Relaxed crystal structures

Na6MgO4 (P63mc), relaxed in r2SCAN:
{"group": "P6_3mc", "cell": {"a": 7.544, "c": 5.827}, "sites": [["Na", "6c", 0.1407, 0.8593, 0], ["Na", "6c", 0.4629, 0.5371, 0.3242], ["Mg", "2b", "1/3", "2/3", 0.7205], ["O", "2b", "1/3", "2/3", 0.0548], ["O", "6c", 0.1905, 0.8095, 0.6093]]}
